Relaxed surfaces of Zn2InAgS4 (I-4)

Miller indices refer to the conventional cell with roughly a = 5.6 Å, c = 11.0 Å. A slab's termination, or an adsorbate's site, needn't be the most stable one. Unless it was free, the lattice is the bulk crystal's, which may come from another functional.

A (102) slab (6 Ag, 6 In, 24 S and 12 Zn atoms), relaxed in r2SCAN+rVV10 with the first 16 atoms held:
48
Lattice="5.5846 0 0 0 15.7247 0 0 0 24.432" pbc="T T F"
S 4.212 1.989 11.131
Zn 0 3.86 11.242
Zn 0 7.791 11.242
Ag 0 11.722 11.242
S 4.043 13.714 11.234
In 0 15.653 11.242
S 4.334 5.817 11.268
S 4.165 9.645 11.336
S 1.42 7.868 13.097
Ag 2.792 1.877 13.208
S 1.251 3.868 13.2
In 2.792 5.808 13.208
Zn 2.792 9.739 13.208
S 1.541 11.696 13.233
Zn 2.792 13.67 13.208
S 1.372 15.524 13.301
S 4.355 6.017 6.861
S 3.897 2.032 7.186
S 4.06 13.556 7.213
S 4.236 9.779 7.301
Ag 5.134 15.688 7.739
In 5.17 3.952 7.807
Zn 5.276 7.835 7.781
Zn 5.227 11.798 7.855
Ag 3.055 5.826 9.03
Zn 2.9 13.759 9.145
Zn 2.8 1.859 9.21
S 1.461 11.858 9.207
S 1.34 7.746 9.319
In 2.763 9.787 9.289
S 1.523 15.66 9.285
S 1.443 3.835 9.397
S 4.449 1.859 15.137
S 4.104 9.653 15.125
S 4.214 13.722 15.077
Zn 5.56 3.919 15.183
S 4.208 5.792 15.229
In 0.012 11.656 15.23
Zn 0.063 15.513 15.255
Ag 0.313 7.796 15.447
In 2.436 1.886 16.473
Zn 2.473 5.914 16.702
Zn 2.42 9.601 16.696
Ag 2.358 13.518 16.727
S 1.332 3.959 17.085
S 1.253 15.683 17.22
S 1.239 11.433 17.323
S 1.597 7.72 17.581

A (103) slab (8 Ag, 8 In, 32 S and 16 Zn atoms), relaxed in r2SCAN+rVV10 with the first 22 atoms held:
64
Lattice="10.4211 0 0 2.9928 10.7608 0 0 0 26.7135" pbc="T T F"
S 6.717 2.455 11.342
S 8.213 7.835 11.342
Zn 8.096 0.647 11.818
Zn 9.592 6.027 11.818
S 10.276 1.339 12.226
S 11.772 6.719 12.226
Zn 2.885 4.994 12.587
Zn 4.382 10.375 12.587
S 3.503 0.5 13.042
S 4.999 5.88 13.042
Ag 6.599 3.961 13.357
Ag 8.096 9.342 13.357
S 8.895 4.923 13.739
S 10.392 10.303 13.739
In 10.314 2.928 14.126
In 11.81 8.309 14.126
S 2.227 3.703 14.421
S 3.724 9.084 14.421
Zn 3.607 1.895 14.896
Zn 5.103 7.276 14.896
S 5.786 2.587 15.304
S 7.283 7.968 15.304
S 7.604 2.672 7.45
S 8.949 7.928 7.459
S 0.825 1.116 7.89
Ag 5.657 1.448 7.933
S 2.307 6.442 7.936
In 10.358 6.294 8.407
In 8.916 0.91 8.473
S 5.827 5.602 9.03
S 4.23 0.069 9.199
Zn 3.618 5.116 9.161
Zn 4.956 10.461 9.151
Zn 8.788 9.032 9.407
Zn 7.287 3.858 9.478
S 9.511 4.576 9.971
Ag 12.506 7.848 10.045
S 10.99 9.97 9.958
Ag 11.017 2.477 10.058
S 2.856 3.607 10.663
S 4.342 8.967 10.693
In 5.909 7.021 11.047
In 4.394 1.705 11.119
Zn 7.308 0.884 15.671
Zn 8.753 6.232 15.729
S 9.489 1.657 16.081
S 10.976 7.018 16.059
Ag 2.013 4.956 16.737
S 4.315 6.129 16.746
Ag 3.538 10.351 16.743
S 2.881 0.72 16.765
In 5.884 4.249 17.253
In 7.298 9.448 17.34
S 9.725 10.204 17.436
Zn 9.776 3.391 17.56
S 8.195 5.027 17.607
Zn 11.434 8.622 17.599
Zn 2.926 2.492 18.253
Zn 4.531 7.854 18.334
Ag 6.041 1.281 18.74
S 1.169 3.767 18.749
S 2.756 9.15 18.784
S 4.854 3.236 19.256
S 6.504 8.307 19.252

A (101) slab (3 Ag, 3 In, 12 S and 6 Zn atoms), relaxed in r2SCAN+rVV10 with the first 10 atoms held:
24
Lattice="5.5846 0 0 -2.7923 6.1988 0 0 0 28.7189" pbc="T T F"
S 4.043 0.583 11.547
Ag 2.792 4.896 12.186
S 1.372 2.955 12.933
Zn 2.792 1.167 13.432
S -1.251 5.503 14.083
Zn 0 3.638 14.679
S 4.212 1.828 15.167
In 2.792 6.108 15.925
S 1.251 4.266 16.533
Ag 2.792 2.38 17.172
S 1.121 5.409 7.666
Ag -0.056 0.864 7.96
Zn 2.463 4.08 8.85
S 1.629 1.958 9.156
Zn 2.91 0.012 9.595
S -1.313 4.415 10.159
In -0.035 2.438 11.014
S 1.335 0.456 17.883
Zn -0.022 4.932 18.464
S -1.147 2.953 19.009
Zn 0.026 1.016 19.833
S 1.325 5.5 20.24
In 2.415 3.335 20.361
S 1.462 1.519 21.491
